Relaxed surfaces of TiI4O12 (P-1)

Miller indices refer to the conventional cell with roughly a = 5.4 Å, b = 6.6 Å, c = 7.4 Å, alpha = 89.7°, beta = 74.2°, gamma = 77.0°. A slab's termination, or an adsorbate's site, needn't be the most stable one. Unless it was free, the lattice is the bulk crystal's, which may come from another functional.

A (001) slab (8 I, 24 O and 2 Ti atoms), relaxed in r2SCAN+rVV10:
34
Lattice="5.3774 0 0 1.4818 6.4828 0 0 0 28.4208" pbc="T T F"
O 4.977 0.866 7.251
O 2.993 2.766 7.724
I 2.226 4.279 8.347
I 4.52 1.377 8.864
O 6.066 3.676 9.022
O 3.101 0.223 9.149
O 0.425 0.229 9.705
O 3.196 4.411 9.913
Ti 3.446 6.26 10.699
O 2.344 1.453 11.541
O 5.021 5.567 11.622
O 4.908 2.285 11.924
O 2.279 5.731 12.194
I 6.349 4.43 12.252
I 3.583 1.644 12.943
O 2.844 3.268 13.408
O 5.892 4.664 13.954
O 1.6 0.916 14.467
O 4.649 2.312 15.013
I 3.91 3.936 15.477
I 1.143 1.15 16.168
O 6.695 6.332 16.226
O 2.585 3.295 16.496
O 2.472 0.013 16.799
O 5.148 4.127 16.879
Ti 5.529 5.803 17.722
O 4.296 1.169 18.508
O 1.69 5.351 18.716
O 4.391 5.357 19.272
O 1.427 1.904 19.398
I 2.972 4.203 19.557
I 5.266 1.301 20.074
O 4.5 2.815 20.697
O 2.516 4.714 21.17

A (01-1) slab (12 I, 36 O and 3 Ti atoms), relaxed in r2SCAN+rVV10:
51
Lattice="5.3774 0 0 1.892 9.4024 0 0 0 31.1336" pbc="T T F"
O 5.764 3.765 7.144
I 5.994 5.181 8.165
O 2.202 4.706 8.95
O 6.069 7.499 9.336
O 4.882 4.699 9.555
O 0.535 0.196 9.891
O 3.21 6.977 10.147
I 4.657 1.997 10.474
Ti 3.256 5.089 10.618
I 1.783 8.05 10.641
O 3.351 3.226 11.063
O 3.66 0.629 11.185
O 1.646 5.261 11.593
O 5.8 2.367 11.803
O 4.405 5.633 12.095
O 3.643 8.626 12.477
I 2.245 0.809 13.111
I 5.863 5.081 13.06
O 6.349 6.66 13.717
O 3.764 0.297 14.013
O 2.225 3.505 14.337
O 1.102 0.615 14.598
O 4.206 5.333 14.869
O 4.734 2.745 15.003
I 2.824 7.293 15.486
Ti 4.856 0.878 15.567
I 3.401 3.865 15.647
O 6.869 8.413 16.13
O 2.02 5.825 16.265
O 3.232 1.141 16.536
O 4.001 7.653 16.797
O 0.57 1.458 17.121
O 5.254 4.497 17.417
I 2.089 0.947 18.023
I 5.74 6.077 18.073
O 2.583 2.532 18.656
O 1.821 5.525 19.039
O 5.803 8.791 19.331
O 4.58 5.897 19.54
O 0.673 1.127 19.949
O 2.875 7.932 20.071
I 4.442 3.108 20.493
Ti 2.97 6.069 20.516
I 6.946 9.161 20.66
O 3.016 4.181 20.986
O 3.799 1.56 21.242
O 1.344 6.459 21.579
O 5.535 3.658 21.798
O 4.024 6.452 22.184
I 5.609 5.977 22.969
O 5.839 7.393 23.989

A (1-11) slab (12 I, 36 O and 3 Ti atoms), relaxed in r2SCAN+rVV10:
51
Lattice="7.8525 0 0 3.1954 8.8806 0 0 0 25.3531" pbc="T T F"
O 1.507 2.921 7.306
O 5.099 5.06 8.054
O 3.93 2.117 8.409
O 3.789 7.426 8.447
I 6.115 3.255 8.782
I 2.242 2.59 8.876
O 9.106 8.223 8.983
O 1.49 0.855 9.115
I 8.282 6.571 9.134
O 7.566 4.255 9.224
O 6.621 7.197 9.29
O 2.716 5.169 9.387
I 4.322 5.981 9.442
Ti 7.688 0.071 9.452
O 6.839 1.732 9.646
O 5.205 3.712 10.333
O 8.585 6.426 10.944
O 3.137 8.183 11.057
O 3.1 1.705 11.497
O 1.578 3.904 11.94
I 6.092 3.228 12.423
I 7.358 8.655 12.42
O 5.701 0.724 12.507
O 6.888 4.885 12.498
O 5.154 7.336 12.463
Ti 8.738 5.558 12.677
O 0.726 1.513 12.846
I 2.265 2.462 12.933
O 4.469 3.781 12.891
O 2.735 6.232 12.855
I 3.531 7.889 12.93
O 8.045 7.213 13.413
O 3.327 0.532 13.856
O 6.486 2.934 14.296
O 8.891 4.691 14.409
O 4.417 7.405 15.02
O 7.44 0.504 15.707
Ti 6.592 2.166 15.901
I 5.301 5.136 15.911
O 6.906 5.948 15.966
O 3.001 3.92 16.063
O 9.909 6.862 16.129
O 4.938 1.381 16.239
I 9.193 4.546 16.22
O 8.369 2.894 16.37
I 7.381 8.527 16.477
I 3.507 7.862 16.571
O 2.497 0.12 16.944
O 5.834 3.691 16.906
O 4.523 6.057 17.299
O 8.116 8.196 18.047

A (100) slab (12 I, 36 O and 3 Ti atoms), relaxed in r2SCAN+rVV10:
51
Lattice="6.65 0 0 0.1531 7.3669 0 0 0 31.823" pbc="T T F"
O 0.395 6.209 7.76
I 2.054 6.25 8.386
O 4.491 6.97 9.01
O 1.994 4.804 9.448
O 1.608 0.162 9.694
O 4.695 4.189 10.133
I 5.536 6.372 10.313
O 2.773 2.271 10.644
O 6.026 0.67 11.003
Ti 1.179 1.26 11.172
I 3.348 3.912 11.322
O 4.241 6.327 11.639
O 0.626 2.843 12.025
O 1.898 0.366 12.599
O 0.179 5.373 12.613
O 4.355 3.199 12.652
I 3.659 0.469 13.351
I 6.661 3.839 13.481
O 5.939 0.938 14.022
O 3.637 6.294 14.231
O 1.676 3.818 14.314
O 2.959 1.426 14.798
O 6.087 5.487 15.273
I 0.194 0.317 15.467
O 4.137 3.756 15.698
Ti 2.396 2.875 15.911
O 0.655 1.994 16.125
I 4.599 5.434 16.356
O 5.356 0.264 16.55
O 1.834 4.325 17.025
O 3.117 1.933 17.509
O 1.309 6.823 17.592
O 5.504 4.812 17.801
I 4.782 1.911 18.342
I 1.134 5.282 18.472
O 4.613 0.377 19.21
O 0.437 2.551 19.171
O 2.895 5.384 19.224
O 4.167 2.907 19.798
O 0.705 6.79 20.184
I 1.445 1.838 20.501
Ti 3.614 4.491 20.651
O 5.417 5.08 20.82
O 2.02 3.479 21.179
I 6.06 6.745 21.51
O 0.098 1.562 21.69
O 3.185 5.588 22.129
O 2.798 0.946 22.375
O 0.455 6.147 22.813
I 2.892 6.867 23.437
O 4.551 6.908 24.063

A (001) slab (12 I, 36 O and 3 Ti atoms), relaxed in r2SCAN+rVV10 with the first 21 atoms held:
51
Lattice="5.3774 0 0 1.4818 6.4828 0 0 0 35.5052" pbc="T T F"
O 2.861 3.256 13.379
O 5.957 4.655 13.986
O 1.536 0.925 14.434
O 4.631 2.324 15.042
I 3.936 3.97 15.463
I 1.162 1.206 16.148
O 6.8 6.33 16.338
O 2.587 3.37 16.476
O 2.588 0.152 16.708
O 5.131 4.178 16.873
Ti 5.489 5.881 17.753
O 4.365 1.101 18.632
O 1.53 5.127 18.797
O 1.531 1.909 19.03
O 4.178 5.432 19.168
I 2.957 4.073 19.357
I 5.56 1.309 20.042
O 4.865 2.955 20.463
O 2.583 4.354 21.071
O 3.539 0.624 21.519
O 1.257 2.023 22.126
O 5.019 0.843 7.259
O 3.015 2.717 7.749
I 2.255 4.235 8.369
I 4.56 1.336 8.877
O 6.099 3.638 9.056
O 3.152 0.167 9.157
O 0.468 0.187 9.707
O 3.238 4.372 9.927
Ti 3.487 6.218 10.703
O 2.376 1.424 11.525
O 5.051 5.547 11.66
O 4.941 2.241 11.947
O 2.317 5.702 12.198
I 1.01 4.406 12.277
I 3.591 1.622 12.944
I 5.905 3.657 22.561
I 3.109 0.873 23.228
O 3.283 6.06 23.307
O 4.555 3.039 23.559
O 5.927 6.215 23.846
O 1.743 3.855 23.98
Ti 2.113 5.544 24.802
O 0.881 0.907 25.578
O 3.651 5.092 25.798
O 6.344 5.112 26.348
O 3.398 1.641 26.449
I 4.937 3.944 26.628
I 1.863 1.045 27.137
O 1.104 2.562 27.757
O 4.478 4.436 28.246
